Relaxed structures from a DFT study of interstitial H in amorphous InGaZnO4

They can include metastable forms and reference structures, such as a clean host or a free molecule. Learned potentials proposed many of the starting structures, and made any amorphous part.

A periodic cell (Ga24HIn24O96Zn24, charge -1), relaxed in HSE06:
169
Lattice="12.9318 0 0 0 12.9318 0 0 0 12.9318" pbc="T T T"
O 8.851 11.726 0.016
O 11.061 1.623 0.062
O 10.557 7.826 0.051
O 4.537 8.887 0.136
Zn 2.782 9.823 0.096
In 7.673 3.374 0.196
O 7.776 1.27 0.335
O 0.153 6.311 0.34
In 6.322 7.014 0.298
O 2.394 1.511 0.535
Zn 11.154 6.051 0.473
O 1.927 11.692 0.469
Ga 1.373 2.996 0.833
Ga 3.209 5.487 0.755
O 7.684 5.467 0.768
In 5.75 10.429 0.845
O 4.888 0.963 0.916
O 1.186 9.177 0.966
Ga 0.326 10.834 1.054
H 7.731 8.872 1.241
O 4.867 5.895 1.363
In 10.937 3.164 1.524
Ga 0.678 7.563 1.576
Zn 3.03 12.918 1.637
Zn 10.527 8.61 1.81
O 6.961 8.667 1.797
Ga 8.925 11.652 1.836
O 2.285 4.242 1.877
O 12.91 2.703 1.977
O 8.869 3.193 2.015
O 10.806 5.246 2.278
O 2.033 6.639 2.414
O 9.395 9.997 2.401
O 4.264 11.337 2.358
O 10.006 0.093 2.513
In 8.715 5.336 2.564
O 7.367 12.307 2.654
O 12.258 8.057 2.788
O 12.731 11.08 2.767
In 8.339 1.321 2.899
In 5.415 0.119 3.11
Zn 5.336 5.347 3.099
O 9.383 7.349 3.107
O 6.37 1.939 3.266
O 3.168 0.764 3.41
Ga 1.501 4.947 3.399
Zn 11.479 12.335 3.637
In 8.132 8.91 3.697
O 2.441 9.083 3.747
Ga 12.917 2.334 3.805
Ga 2.973 7.369 3.844
Zn 0.449 9.606 3.828
O 11.13 2.707 3.901
O 7.118 5.012 3.868
In 11.189 6.518 3.941
Ga 3.698 10.461 3.917
Zn 3.284 2.581 4.017
O 4.737 6.992 4.019
O 0.239 0.596 4.316
O 1.491 3.266 4.278
O 4.528 3.965 4.301
O 12.882 5.413 4.355
O 5.292 9.715 4.417
Ga 1.957 0.191 4.869
In 6.424 3.152 4.903
O 2.393 5.863 4.88
O 9.47 5.103 5.001
O 2.607 11.427 5.048
O 8.509 2.176 5.065
O 5.388 12.49 5.144
Ga 10.015 3.266 5.204
O 8.175 10.236 5.2
O 7.271 7.563 5.269
Ga 5.457 8.164 5.385
O 10.661 12 5.37
Ga 7.67 5.741 5.606
Zn 4.229 5.479 5.746
O 0.306 9.539 5.724
Zn 6.443 10.977 5.7
O 2.946 1.408 5.929
O 11.252 7.159 5.934
Ga 0.893 5.396 5.993
O 6.215 4.792 6.363
Ga 9.394 11.096 6.414
O 4.339 7.318 6.576
Zn 1.632 10.707 6.614
Zn 8.035 1.166 6.695
O 6.223 2.072 6.741
Ga 12.625 8.152 6.677
Zn 11.903 12.544 6.68
In 4.71 0.546 6.789
O 0.587 3.817 6.846
O 10.514 3.517 6.932
O 7.801 12.145 6.948
O 0.868 12.511 6.939
O 6.016 9.38 6.985
In 10.39 5.635 7.09
O 0.845 6.744 7.204
O 3.423 4.508 7.279
O 8.431 6.226 7.325
In 7.903 8.418 7.261
O 9.63 9.437 7.306
In 2.288 2.732 7.367
In 5.297 3.676 8.019
O 10.436 11.739 8.015
In 4.272 8.728 8.077
O 2.605 10.003 8.128
O 11.775 1.09 8.25
O 4.11 1.912 8.383
In 12.113 3.255 8.362
O 12.393 8.65 8.423
O 5.083 12.308 8.505
O 8.568 1.158 8.673
O 11.549 5.316 8.719
Zn 2.874 5.744 8.763
Zn 10.853 9.902 8.812
In 0.705 0.14 8.987
Ga 10.237 0.36 9.007
In 7.133 12.33 8.957
O 1.175 2.405 9.098
Zn 12.83 6.658 9.089
O 7.377 7.819 9.181
Zn 7.806 5.908 9.289
O 3.111 7.501 9.34
O 6.659 4.24 9.527
In 1.14 9.447 9.581
O 12.845 11.152 9.656
O 2.594 12.623 9.726
O 3.972 4.392 9.804
Ga 4.409 0.666 9.876
Zn 7.572 2.36 10.004
O 5.097 9.358 9.992
Zn 3.808 10.956 10.081
O 1.271 5.399 10.152
O 7.646 10.778 10.168
O 11.238 3.005 10.27
O 6.367 0.862 10.413
Ga 6.89 9.103 10.386
O 9.308 5.909 10.528
O 10.22 9.335 10.617
In 2.194 3.496 10.675
O 0.186 7.877 10.821
O 10.209 12.704 10.758
Ga 10.061 4.29 11.009
Ga 5.35 4.624 10.98
O 3.521 1.833 11.116
O 2.583 9.708 11.084
O 0.222 0.603 11.162
In 3.948 7.928 11.199
Zn 11.986 11.923 11.243
O 8.638 3.166 11.311
Zn 9.258 10.867 11.31
O 5.467 6.395 11.413
Zn 9.265 7.659 11.405
O 4.405 12.292 11.444
Ga 12.158 2.151 11.637
Ga 1.045 6.469 11.658
In 2.264 0.131 11.782
Zn 11.754 8.925 11.81
O 7.493 8.393 12.003
O 0.622 3.273 12.11
O 5.768 3.352 12.253
Zn 9.497 0.641 12.519
O 3.252 4.004 12.534
O 2.664 6.771 12.456
In 6.267 12.898 12.521
O 10.758 4.38 12.684
O 12.015 10.671 12.679
Ga 4.195 2.371 12.814
